Relaxed crystal structures

SbAsO3 (P21/c), relaxed in r2SCAN+D4:
{"group": "P2_1/c", "cell": {"a": 4.576, "b": 13.068, "c": 6.763, "beta": 127.2}, "sites": [["Sb", "4e", 0.1804, 0.1448, 0.1749], ["As", "4e", 0.2801, 0.095, 0.7449], ["O", "4e", 0.0138, 0.5944, 0.665], ["O", "4e", 0.1373, 0.2104, 0.57], ["O", "4e", 0.3453, 0.6399, 0.454]]}

Sb2AsSe2 (R-3m), relaxed in r2SCAN+D4:
{"group": "R-3m", "cell": {"a": 3.952, "c": 28.337}, "sites": [["As", "3a", 0, 0, 0], ["Sb", "6c", 0, 0, 0.3946], ["Se", "6c", 0, 0, 0.2145]]}
